Relaxed surfaces of PbS (Cmcm)

Miller indices refer to the conventional cell with roughly a = 4.2 Å, b = 12.0 Å, c = 4.3 Å. A slab's termination, or an adsorbate's site, needn't be the most stable one. Unless it was free, the lattice is the bulk crystal's, which may come from another functional.

A (010) slab (6 Pb and 6 S atoms), relaxed in r2SCAN+rVV10:
12
Lattice="4.0781 0 0 0 4.2068 0 0 0 28.7473" pbc="T T F"
Pb 0 3.155 7.001
S 2.039 1.052 7.261
S 0 3.155 9.672
Pb 2.039 1.052 9.934
Pb 2.039 3.155 12.91
S 0 1.052 13.152
S 2.039 3.155 15.596
Pb 0 1.052 15.837
Pb 0 3.155 18.813
S 2.039 1.052 19.075
S 0 3.155 21.486
Pb 2.039 1.052 21.746

A (010) slab (8 Pb and 8 S atoms), relaxed in r2SCAN+rVV10 with the first 4 atoms held:
16
Lattice="4.0781 0 0 0 4.2068 0 0 0 34.4821" pbc="T T F"
S 2.039 3.155 15.604
Pb 0 1.052 15.802
Pb 0 3.155 18.68
S 2.039 1.052 18.878
Pb 0 3.155 6.996
S 2.039 1.052 7.249
S 0 3.155 9.67
Pb 2.039 1.052 9.923
Pb 2.039 3.155 12.906
S 0 1.052 13.114
S 0 3.155 21.368
Pb 2.039 1.052 21.576
Pb 2.039 3.155 24.559
S 0 1.052 24.812
S 2.039 3.155 27.233
Pb 0 1.052 27.486
